Relaxed structures from a DFT study of Sc on Ru's site at the prismatic ⟨a⟩ edge dislocation in Ru (P63/mmc)

They can include metastable forms and reference structures, such as a clean host or a free molecule. Learned potentials proposed many of the starting structures, and made any amorphous part.

The defect in the dipole's cell (Ru647Sc), relaxed in PBEsol with the first 426 atoms held:
648
Lattice="36.5623 0 0 1.2785 27.9945 0 0 0 8.4954" pbc="T T T"
Ru 19.19 1.385 0.001
Ru 16.396 1.511 0.001
Ru 13.59 1.647 0.001
Ru 35.95 1.571 0.001
Ru 2.203 1.706 0.001
Ru 5.069 1.844 0.001
Ru 10.767 1.772 0.001
Ru 7.897 1.909 0.001
Ru 20.654 3.629 0.001
Ru 23.401 3.554 0.001
Ru 17.89 3.741 0.001
Ru 31.65 3.666 0.001
Ru 34.426 3.784 0.001
Ru 0.657 3.914 0.001
Ru 15.121 3.865 0.001
Ru 12.313 3.998 0.001
Ru 3.474 4.056 0.001
Ru 9.509 4.143 0.001
Ru 6.395 4.243 0.001
Ru 22.066 5.915 0.001
Ru 24.777 5.869 0.001
Ru 27.488 5.876 0.001
Ru 30.207 5.932 0.001
Ru 19.352 6 0.001
Ru 32.933 6.026 0.001
Ru 16.627 6.112 0.001
Ru 35.669 6.143 0.001
Ru 13.882 6.231 0.001
Ru 1.887 6.271 0.001
Ru 4.671 6.44 0
Ru 8.126 6.424 0.002
Ru 11.076 6.373 0.001
Ru 23.445 8.224 0.001
Ru 26.122 8.202 0.002
Ru 28.802 8.229 0.001
Ru 20.774 8.295 0.001
Ru 31.477 8.304 0.001
Ru 18.115 8.397 0.001
Ru 34.137 8.417 0.001
Ru 15.479 8.521 0.001
Ru 36.764 8.554 0.001
Ru 2.775 8.739 0.001
Ru 12.884 8.674 0.001
Ru 5.314 8.927 0
Ru 10.343 8.872 0.001
Ru 7.816 8.973 0
Ru 24.787 10.545 0.002
Ru 27.44 10.544 0.001
Ru 22.142 10.601 0.001
Ru 30.089 10.6 0.002
Ru 19.509 10.702 0.001
Ru 32.725 10.705 0.001
Ru 16.89 10.828 0.001
Ru 35.343 10.842 0.001
Ru 1.378 11.002 0.001
Ru 14.286 10.968 0.001
Ru 11.699 11.111 0
Ru 3.963 11.15 0
Ru 9.12 11.232 0
Ru 6.54 11.268 0
Ru 20.863 13.015 0.002
Ru 18.256 13.143 0.001
Ru 15.657 13.281 0.001
Ru 36.562 13.297 0.001
Ru 2.6 13.446 0.001
Ru 13.059 13.422 0.001
Ru 10.453 13.534 0
Ru 5.211 13.555 0
Ru 7.834 13.588 0
Ru 19.609 15.453 0.001
Ru 17.01 15.596 0.001
Ru 1.245 15.732 0.001
Ru 14.404 15.726 0.001
Ru 3.868 15.844 0.001
Ru 11.784 15.834 0.001
Ru 6.508 15.903 0
Ru 9.151 15.898 0
Ru 18.384 17.911 0.001
Ru 15.769 18.034 0.001
Ru 2.503 18.141 0.001
Ru 13.133 18.141 0.001
Ru 5.159 18.216 0.001
Ru 7.822 18.243 0
Ru 10.483 18.217 0.001
Ru 17.189 20.329 0.001
Ru 14.523 20.439 0.001
Ru 3.776 20.514 0.001
Ru 11.845 20.524 0.001
Ru 6.469 20.566 0.001
Ru 9.158 20.57 0.001
Ru 15.982 22.708 0.001
Ru 13.249 22.813 0.001
Ru 5.077 22.868 0.001
Ru 7.804 22.904 0.001
Ru 10.526 22.884 0.001
Ru 17.467 24.945 0.001
Ru 3.651 25.136 0.001
Ru 14.694 25.067 0.001
Ru 6.417 25.216 0.001
Ru 9.171 25.229 0.001
Ru 11.925 25.176 0.001
Ru 18.981 27.157 0.001
Ru 16.175 27.292 0.001
Ru 2.173 27.36 0.001
Ru 13.38 27.418 0.001
Ru 4.981 27.483 0.001
Ru 10.567 27.534 0.001
Ru 7.786 27.562 0.001
Ru 17.763 0.703 2.125
Ru 14.957 0.839 2.125
Ru 0.827 0.902 2.125
Ru 3.659 1.037 2.125
Ru 12.157 0.965 2.125
Ru 6.496 1.134 2.125
Ru 9.307 1.102 2.125
Ru 22.014 2.82 2.125
Ru 19.245 2.928 2.125
Ru 16.472 3.05 2.125
Ru 33.07 2.978 2.125
Ru 35.86 3.106 2.125
Ru 2.108 3.243 2.125
Ru 13.678 3.187 2.125
Ru 10.872 3.315 2.124
Ru 4.968 3.399 2.125
Ru 7.934 3.515 2.124
Ru 23.413 5.112 2.125
Ru 26.134 5.093 2.125
Ru 28.861 5.13 2.125
Ru 20.689 5.183 2.125
Ru 31.595 5.213 2.125
Ru 17.957 5.288 2.125
Ru 34.339 5.323 2.125
Ru 0.541 5.446 2.125
Ru 15.217 5.404 2.125
Ru 12.43 5.527 2.125
Ru 3.346 5.568 2.125
Ru 6.318 5.638 2.125
Ru 9.603 5.611 2.124
Ru 24.779 7.427 2.125
Ru 27.469 7.432 2.125
Ru 22.092 7.472 2.125
Ru 30.161 7.484 2.125
Ru 19.414 7.556 2.125
Ru 32.845 7.577 2.125
Ru 16.748 7.666 2.125
Ru 35.508 7.695 2.125
Ru 1.57 7.84 2.125
Ru 14.112 7.795 2.125
Ru 4.108 8.04 2.125
Ru 6.596 8.019 2.122
Ru 11.534 7.96 2.124
Ru 9.025 8.075 2.125
Ru 23.453 9.779 2.125
Ru 26.115 9.755 2.125
Ru 28.778 9.782 2.125
Ru 20.803 9.855 2.125
Ru 31.433 9.858 2.125
Ru 18.169 9.961 2.125
Ru 34.069 9.974 2.125
Ru 15.552 10.085 2.125
Ru 36.681 10.11 2.125
Ru 12.957 10.219 2.124
Ru 2.706 10.267 2.124
Ru 5.28 10.43 2.124
Ru 10.38 10.374 2.124
Ru 7.823 10.495 2.124
Ru 22.152 12.162 2.125
Ru 19.533 12.269 2.125
Ru 16.926 12.399 2.125
Ru 35.298 12.409 2.125
Ru 14.328 12.541 2.125
Ru 1.331 12.571 2.125
Ru 3.927 12.704 2.124
Ru 11.735 12.678 2.124
Ru 6.529 12.803 2.124
Ru 9.135 12.777 2.124
Ru 20.877 14.573 2.125
Ru 18.28 14.714 2.125
Ru 15.679 14.852 2.125
Ru 2.579 14.997 2.124
Ru 13.073 14.981 2.124
Ru 5.198 15.096 2.124
Ru 7.83 15.126 2.124
Ru 10.457 15.081 2.124
Ru 17.046 17.167 2.125
Ru 14.427 17.294 2.125
Ru 3.847 17.399 2.124
Ru 11.796 17.395 2.124
Ru 6.497 17.454 2.124
Ru 9.149 17.451 2.124
Ru 18.457 19.474 2.125
Ru 15.822 19.598 2.125
Ru 13.163 19.7 2.124
Ru 5.136 19.769 2.124
Ru 7.815 19.795 2.124
Ru 10.493 19.772 2.124
Ru 17.312 21.883 2.125
Ru 14.585 21.995 2.125
Ru 3.73 22.066 2.125
Ru 6.45 22.121 2.124
Ru 9.16 22.127 2.124
Ru 11.872 22.081 2.124
Ru 16.049 24.255 2.125
Ru 5.052 24.422 2.124
Ru 10.537 24.442 2.125
Ru 13.284 24.367 2.125
Ru 7.796 24.463 2.124
Ru 17.544 26.485 2.125
Ru 14.748 26.611 2.125
Ru 3.606 26.682 2.125
Ru 11.949 26.733 2.125
Ru 6.4 26.777 2.125
Ru 9.174 26.795 2.124
Ru 19.19 1.385 4.249
Ru 16.396 1.511 4.249
Ru 13.59 1.647 4.249
Ru 35.95 1.571 4.249
Ru 2.203 1.706 4.249
Ru 5.069 1.844 4.248
Ru 10.767 1.772 4.249
Ru 7.897 1.909 4.248
Ru 20.654 3.629 4.249
Ru 23.401 3.554 4.249
Ru 17.89 3.741 4.249
Ru 31.65 3.666 4.249
Ru 34.426 3.784 4.249
Ru 0.657 3.914 4.249
Ru 15.121 3.864 4.249
Ru 12.313 3.998 4.249
Ru 3.474 4.056 4.248
Ru 9.509 4.143 4.249
Ru 6.395 4.243 4.249
Ru 22.066 5.915 4.249
Ru 24.777 5.869 4.249
Ru 27.488 5.876 4.249
Ru 30.207 5.932 4.249
Ru 19.352 6 4.249
Ru 32.933 6.026 4.249
Ru 16.627 6.112 4.249
Ru 35.669 6.143 4.249
Ru 13.882 6.231 4.248
Ru 1.887 6.271 4.248
Ru 4.671 6.439 4.248
Ru 8.126 6.424 4.25
Ru 11.076 6.373 4.249
Ru 23.445 8.224 4.249
Ru 26.122 8.202 4.249
Ru 28.802 8.229 4.249
Ru 20.774 8.295 4.249
Ru 31.477 8.304 4.249
Ru 18.115 8.397 4.249
Ru 34.137 8.417 4.249
Ru 15.479 8.521 4.249
Ru 36.764 8.554 4.249
Ru 2.775 8.739 4.248
Ru 12.884 8.674 4.248
Ru 5.314 8.927 4.248
Ru 10.343 8.872 4.249
Ru 7.816 8.973 4.247
Ru 24.787 10.545 4.249
Ru 27.44 10.544 4.249
Ru 22.142 10.601 4.249
Ru 30.089 10.6 4.249
Ru 19.509 10.702 4.249
Ru 32.725 10.705 4.249
Ru 16.89 10.828 4.249
Ru 35.343 10.842 4.249
Ru 1.378 11.002 4.248
Ru 14.286 10.968 4.249
Ru 11.699 11.111 4.248
Ru 3.963 11.15 4.248
Ru 9.12 11.232 4.248
Ru 6.54 11.268 4.248
Ru 20.863 13.015 4.249
Ru 18.256 13.143 4.249
Ru 15.657 13.281 4.249
Ru 36.562 13.297 4.249
Ru 2.6 13.446 4.248
Ru 13.059 13.422 4.248
Ru 10.453 13.534 4.248
Ru 5.211 13.555 4.248
Ru 7.834 13.588 4.248
Ru 19.609 15.453 4.249
Ru 17.01 15.596 4.249
Ru 1.245 15.732 4.248
Ru 14.404 15.726 4.248
Ru 3.868 15.844 4.248
Ru 11.784 15.834 4.248
Ru 6.508 15.903 4.248
Ru 9.151 15.898 4.248
Ru 18.384 17.911 4.249
Ru 15.769 18.034 4.249
Ru 2.503 18.141 4.248
Ru 13.133 18.141 4.248
Ru 5.159 18.216 4.248
Ru 7.822 18.243 4.248
Ru 10.483 18.217 4.248
Ru 17.189 20.329 4.249
Ru 14.523 20.439 4.248
Ru 3.776 20.514 4.248
Ru 11.845 20.524 4.248
Ru 6.469 20.566 4.248
Ru 9.158 20.57 4.248
Ru 15.982 22.708 4.249
Ru 13.249 22.813 4.248
Ru 5.077 22.868 4.248
Ru 7.804 22.904 4.248
Ru 10.526 22.884 4.248
Ru 17.467 24.945 4.249
Ru 3.651 25.136 4.249
Ru 14.694 25.067 4.249
Ru 6.417 25.216 4.248
Ru 9.171 25.229 4.248
Ru 11.925 25.176 4.248
Ru 18.981 27.157 4.249
Ru 16.175 27.292 4.249
Ru 2.173 27.36 4.249
Ru 13.38 27.418 4.249
Ru 4.981 27.483 4.249
Ru 10.567 27.534 4.248
Ru 7.786 27.562 4.248
Ru 17.763 0.703 6.373
Ru 14.957 0.839 6.372
Ru 0.827 0.902 6.372
Ru 3.659 1.037 6.372
Ru 12.157 0.965 6.373
Ru 6.496 1.134 6.372
Ru 9.307 1.102 6.372
Ru 22.014 2.82 6.373
Ru 19.245 2.928 6.373
Ru 16.472 3.05 6.373
Ru 33.07 2.978 6.373
Ru 35.86 3.106 6.372
Ru 2.108 3.243 6.372
Ru 13.678 3.187 6.373
Ru 10.872 3.315 6.372
Ru 4.968 3.399 6.372
Ru 7.934 3.515 6.372
Ru 23.413 5.112 6.373
Ru 26.134 5.093 6.373
Ru 28.861 5.13 6.373
Ru 20.689 5.183 6.373
Ru 31.595 5.213 6.373
Ru 17.957 5.288 6.373
Ru 34.339 5.323 6.372
Ru 0.541 5.446 6.372
Ru 15.217 5.404 6.373
Ru 12.43 5.527 6.373
Ru 3.346 5.568 6.373
Ru 6.318 5.638 6.373
Ru 9.602 5.611 6.372
Ru 24.779 7.427 6.373
Ru 27.469 7.432 6.373
Ru 22.092 7.472 6.373
Ru 30.161 7.484 6.373
Ru 19.414 7.556 6.373
Ru 32.845 7.577 6.372
Ru 16.748 7.666 6.373
Ru 35.508 7.695 6.373
Ru 1.57 7.84 6.373
Ru 14.112 7.795 6.372
Ru 4.108 8.04 6.372
Ru 6.596 8.019 6.37
Ru 11.534 7.96 6.372
Ru 9.025 8.075 6.372
Ru 23.453 9.779 6.373
Ru 26.115 9.755 6.373
Ru 28.778 9.782 6.373
Ru 20.803 9.855 6.373
Ru 31.433 9.858 6.373
Ru 18.169 9.961 6.373
Ru 34.069 9.974 6.373
Ru 15.552 10.085 6.372
Ru 36.681 10.11 6.372
Ru 12.957 10.219 6.372
Ru 2.706 10.267 6.372
Ru 5.28 10.43 6.371
Ru 10.38 10.374 6.372
Ru 7.823 10.495 6.371
Ru 22.152 12.162 6.373
Ru 19.533 12.269 6.373
Ru 16.926 12.399 6.372
Ru 35.298 12.409 6.372
Ru 14.328 12.541 6.372
Ru 1.331 12.571 6.372
Ru 3.927 12.704 6.372
Ru 11.735 12.678 6.372
Ru 6.529 12.803 6.371
Ru 9.135 12.777 6.371
Ru 20.877 14.573 6.373
Ru 18.28 14.714 6.372
Ru 15.679 14.852 6.372
Ru 2.579 14.997 6.372
Ru 13.073 14.981 6.372
Ru 5.198 15.096 6.371
Ru 7.83 15.126 6.372
Ru 10.457 15.081 6.371
Ru 17.046 17.167 6.372
Ru 14.427 17.294 6.372
Ru 3.847 17.399 6.372
Ru 11.796 17.395 6.372
Ru 6.497 17.454 6.372
Ru 9.149 17.451 6.372
Ru 18.457 19.474 6.373
Ru 15.822 19.598 6.372
Ru 13.163 19.7 6.372
Ru 5.136 19.769 6.372
Ru 7.815 19.795 6.372
Ru 10.493 19.772 6.372
Ru 17.312 21.883 6.372
Ru 14.585 21.995 6.372
Ru 3.73 22.066 6.372
Ru 6.45 22.121 6.372
Ru 9.16 22.127 6.372
Ru 11.872 22.081 6.372
Ru 16.049 24.255 6.372
Ru 5.052 24.422 6.372
Ru 10.537 24.442 6.372
Ru 13.284 24.367 6.372
Ru 7.796 24.463 6.372
Ru 17.544 26.485 6.372
Ru 14.748 26.611 6.372
Ru 3.606 26.682 6.372
Ru 11.949 26.733 6.372
Ru 6.4 26.777 6.372
Ru 9.174 26.795 6.372
Ru 24.763 1.193 0.001
Ru 27.531 1.197 0.002
Ru 21.971 1.282 0.002
Ru 30.307 1.279 0.002
Ru 33.13 1.437 0.002
Ru 26.144 3.527 0.001
Ru 28.886 3.564 0.002
Ru 23.481 12.923 0.002
Ru 26.106 12.876 0.002
Ru 28.74 12.896 0.001
Ru 31.362 12.991 0.001
Ru 33.967 13.133 0.002
Ru 24.809 15.24 0.001
Ru 27.417 15.19 0.002
Ru 22.207 15.325 0.001
Ru 30.023 15.276 0.001
Ru 32.618 15.417 0.001
Ru 35.208 15.58 0.001
Ru 26.151 17.53 0.004
Ru 23.574 17.65 0.001
Ru 31.257 17.707 0.006
Ru 20.993 17.78 0.001
Ru 33.841 17.871 0.001
Ru 36.442 18.02 0.002
Ru 24.956 19.885 0.005
Ru 27.442 19.993 0.002
Ru 22.435 20.075 0.003
Ru 32.414 20.138 0.001
Ru 19.829 20.199 0.001
Ru 1.104 20.422 0.001
Ru 24.233 22.382 0.001
Ru 21.434 22.479 0.002
Ru 33.421 22.544 0
Ru 18.704 22.591 0.001
Ru 36.182 22.674 0.002
Ru 2.347 22.788 0.001
Ru 28.83 24.375 0.042
Ru 23.014 24.699 0.002
Ru 20.225 24.824 0
Ru 34.642 24.886 0.003
Ru 37.437 25.025 0
Ru 27.431 26.828 0.004
Ru 30.218 26.882 0.002
Ru 21.756 27.046 0.001
Ru 33.114 27.085 0.001
Ru 35.918 27.227 0.001
Ru 26.155 0.412 2.125
Ru 23.341 0.483 2.125
Ru 28.92 0.464 2.125
Ru 20.549 0.59 2.125
Ru 31.756 0.622 2.125
Ru 34.571 0.768 2.125
Ru 24.77 2.761 2.125
Ru 27.522 2.768 2.125
Ru 30.281 2.841 2.125
Ru 24.786 12.102 2.125
Ru 27.429 12.095 2.125
Ru 30.07 12.15 2.125
Ru 32.694 12.259 2.125
Ru 26.108 14.419 2.125
Ru 28.734 14.435 2.125
Ru 23.49 14.474 2.125
Ru 31.346 14.538 2.125
Ru 33.946 14.692 2.125
Ru 36.541 14.854 2.125
Ru 27.427 16.728 2.125
Ru 24.842 16.796 2.125
Ru 30.006 16.815 2.126
Ru 22.253 16.895 2.125
Ru 19.659 17.033 2.125
Ru 32.582 16.989 2.125
Ru 35.175 17.141 2.125
Ru 1.22 17.291 2.125
Ru 26.196 19.044 2.125
Ru 28.7 19.052 2.125
Ru 23.64 19.179 2.125
Ru 31.203 19.245 2.125
Ru 21.075 19.335 2.125
Ru 33.771 19.426 2.125
Ru 36.382 19.579 2.125
Ru 2.467 19.692 2.125
Ru 25.464 21.489 2.125
Ru 22.771 21.668 2.125
Sc 28.901 21.718 2.125
Ru 32.162 21.666 2.126
Ru 20.013 21.759 2.125
Ru 34.847 21.856 2.125
Ru 1.02 21.97 2.125
Ru 27.137 23.785 2.125
Ru 24.386 23.905 2.125
Ru 30.545 23.893 2.125
Ru 21.559 24.013 2.125
Ru 18.804 24.133 2.125
Ru 33.271 24.077 2.126
Ru 36.092 24.214 2.125
Ru 2.289 24.334 2.125
Ru 28.82 26.032 2.126
Ru 25.958 26.14 2.125
Ru 23.12 26.247 2.125
Ru 31.718 26.265 2.126
Ru 20.327 26.361 2.125
Ru 34.555 26.422 2.125
Ru 37.361 26.561 2.125
Ru 24.763 1.193 4.249
Ru 27.532 1.197 4.249
Ru 21.971 1.282 4.249
Ru 30.307 1.279 4.249
Ru 33.13 1.437 4.248
Ru 26.144 3.527 4.249
Ru 28.886 3.564 4.249
Ru 23.481 12.923 4.248
Ru 26.106 12.876 4.248
Ru 28.74 12.896 4.25
Ru 31.362 12.991 4.249
Ru 33.966 13.133 4.248
Ru 24.809 15.24 4.249
Ru 27.417 15.191 4.248
Ru 22.207 15.325 4.249
Ru 30.023 15.276 4.25
Ru 32.618 15.418 4.249
Ru 35.208 15.58 4.249
Ru 26.151 17.53 4.246
Ru 23.573 17.65 4.249
Ru 31.257 17.707 4.244
Ru 20.993 17.78 4.249
Ru 33.841 17.871 4.248
Ru 36.442 18.02 4.248
Ru 24.955 19.885 4.245
Ru 27.442 19.991 4.246
Ru 22.435 20.075 4.247
Ru 32.414 20.138 4.249
Ru 19.829 20.199 4.249
Ru 1.104 20.422 4.248
Ru 24.234 22.382 4.249
Ru 21.434 22.479 4.248
Ru 18.704 22.591 4.249
Ru 36.181 22.674 4.249
Ru 2.347 22.788 4.249
Ru 28.829 24.375 4.208
Ru 23.014 24.699 4.248
Ru 20.225 24.824 4.249
Ru 34.642 24.886 4.248
Ru 37.437 25.024 4.25
Ru 27.431 26.828 4.247
Ru 30.218 26.882 4.249
Ru 21.756 27.046 4.249
Ru 33.113 27.085 4.249
Ru 35.918 27.227 4.25
Ru 28.695 17.526 4.253
Ru 29.887 19.967 4.307
Ru 35.017 20.297 4.251
Ru 27.065 22.304 4.296
Ru 30.706 22.354 4.294
Ru 33.421 22.544 4.251
Ru 25.827 24.6 4.268
Ru 31.851 24.746 4.258
Ru 24.564 26.936 4.255
Ru 26.157 0.412 6.373
Ru 23.342 0.487 6.373
Ru 28.921 0.467 6.373
Ru 20.549 0.589 6.373
Ru 31.76 0.627 6.373
Ru 34.571 0.77 6.373
Ru 24.772 2.76 6.373
Ru 27.523 2.769 6.373
Ru 30.28 2.841 6.373
Ru 24.786 12.102 6.373
Ru 27.428 12.094 6.373
Ru 30.07 12.15 6.373
Ru 32.694 12.26 6.373
Ru 26.106 14.414 6.373
Ru 28.733 14.437 6.373
Ru 23.488 14.472 6.373
Ru 31.348 14.539 6.373
Ru 33.947 14.689 6.373
Ru 36.541 14.854 6.373
Ru 27.42 16.718 6.373
Ru 24.841 16.792 6.373
Ru 30.004 16.825 6.373
Ru 22.251 16.893 6.373
Ru 19.658 17.033 6.373
Ru 32.581 16.981 6.373
Ru 35.175 17.142 6.373
Ru 1.22 17.291 6.372
Ru 26.18 19.024 6.372
Ru 28.655 19.055 6.373
Ru 23.638 19.182 6.373
Ru 31.215 19.223 6.373
Ru 21.075 19.334 6.373
Ru 33.771 19.427 6.373
Ru 36.383 19.577 6.373
Ru 2.468 19.692 6.372
Ru 25.445 21.47 6.373
Ru 29.182 21.588 6.377
Ru 22.772 21.669 6.373
Ru 32.136 21.679 6.373
Ru 20.012 21.759 6.373
Ru 34.852 21.856 6.373
Ru 1.019 21.97 6.373
Ru 27.276 23.743 6.373
Ru 24.374 23.899 6.372
Ru 30.483 23.91 6.374
Ru 21.567 24.012 6.373
Ru 18.803 24.133 6.372
Ru 33.28 24.079 6.373
Ru 36.086 24.215 6.373
Ru 2.291 24.334 6.373
Ru 28.813 26.031 6.373
Ru 25.991 26.137 6.373
Ru 23.118 26.243 6.373
Ru 31.716 26.276 6.373
Ru 20.329 26.362 6.372
Ru 34.55 26.421 6.373
Ru 37.361 26.561 6.373
Ru 29.887 19.966 8.439
Ru 28.695 17.526 8.494
Ru 35.017 20.297 8.494
Ru 27.064 22.305 8.452
Ru 30.708 22.355 8.452
Ru 25.825 24.6 8.478
Ru 31.851 24.747 8.488
Ru 24.564 26.936 8.491
